Relaxed structures: In0.3125Ga0.6875As/In0.125Ga0.875As on InP(001)

Each layer is strained to the substrate's lattice, and an alloy is one quasirandom cell.

A superlattice of the two layers (As48Ga35In13), relaxed in r2SCAN:
96
Lattice="8.3226 0 0 0 8.3226 0 0 0 33.6998" pbc="T T T"
In 0.046 4.202 0.774
Ga 4.103 4.207 0.829
In 0.057 8.274 0.761
In 4.109 8.284 0.778
As 6.156 4.254 2.182
As 6.249 8.228 2.248
As 2.155 4.184 2.345
As 2.078 8.309 2.412
Ga 6.227 6.227 3.64
Ga 2.094 2.096 3.72
In 6.231 2.096 3.666
Ga 2.091 6.233 3.737
As 8.288 6.227 5.033
As 0.079 2.088 5.135
As 4.194 6.241 5.052
As 4.082 2.08 5.154
Ga 4.169 4.192 6.44
Ga 8.314 4.19 6.437
Ga 4.168 8.289 6.442
Ga 8.314 8.287 6.439
As 2.08 4.262 7.746
As 6.229 0.003 7.828
As 6.241 4.158 7.81
As 2.089 8.22 7.765
In 2.094 2.09 9.202
Ga 6.227 2.093 9.198
Ga 2.092 6.229 9.179
Ga 6.231 6.23 9.184
As 0.011 6.243 10.496
As 8.219 2.073 10.61
As 4.149 6.168 10.559
As 4.262 2.166 10.674
Ga 4.168 4.204 12.049
In 0 4.195 12.107
In 0.001 8.281 12.122
In 4.167 8.291 12.108
As 2.206 4.155 13.546
As 6.122 4.275 13.52
As 2.09 0.015 13.692
As 6.24 8.208 13.67
Ga 2.134 2.129 15.004
In 6.202 2.125 15.009
Ga 2.124 6.203 14.951
Ga 6.194 6.192 15.032
As 0.03 6.121 16.267
As 0.106 2.206 16.382
As 4.122 6.233 16.41
As 4.067 2.085 16.525
In 0.046 8.287 17.74
Ga 0.051 4.206 17.791
Ga 4.117 4.197 17.825
Ga 4.109 8.282 17.817
As 6.253 4.262 19.091
As 6.163 8.223 19.147
As 2.077 4.185 19.237
As 2.153 8.307 19.293
Ga 2.093 2.094 20.601
In 6.234 2.095 20.558
Ga 2.092 6.233 20.633
Ga 6.231 6.23 20.57
As 0.085 2.079 22.014
As 4.081 2.089 22.032
As 4.175 6.231 21.972
As 8.311 6.244 21.954
Ga 0.012 4.173 23.336
Ga 4.152 4.172 23.34
Ga 0.012 8.311 23.339
Ga 4.152 8.31 23.343
As 6.245 0.003 24.69
As 2.091 4.174 24.69
As 6.234 4.159 24.672
As 2.08 8.311 24.707
Ga 2.092 2.092 26.043
Ga 6.232 2.092 26.04
Ga 2.091 6.233 26.041
Ga 6.232 6.232 26.036
As 4.165 2.075 27.422
As 8.32 2.157 27.37
As 0.009 6.169 27.352
As 4.151 6.247 27.404
Ga 0.012 4.174 28.769
Ga 4.153 4.173 28.762
In 0.014 8.313 28.846
Ga 4.151 8.31 28.787
As 2.09 4.153 30.144
As 6.237 4.241 30.091
As 6.119 8.232 30.232
As 2.208 0.013 30.283
Ga 2.12 6.2 31.544
Ga 2.132 2.128 31.596
In 6.2 2.121 31.622
Ga 6.193 6.191 31.584
As 0.018 6.232 32.836
As 0.113 2.082 32.97
As 4.129 6.122 32.983
As 4.055 2.203 33.117
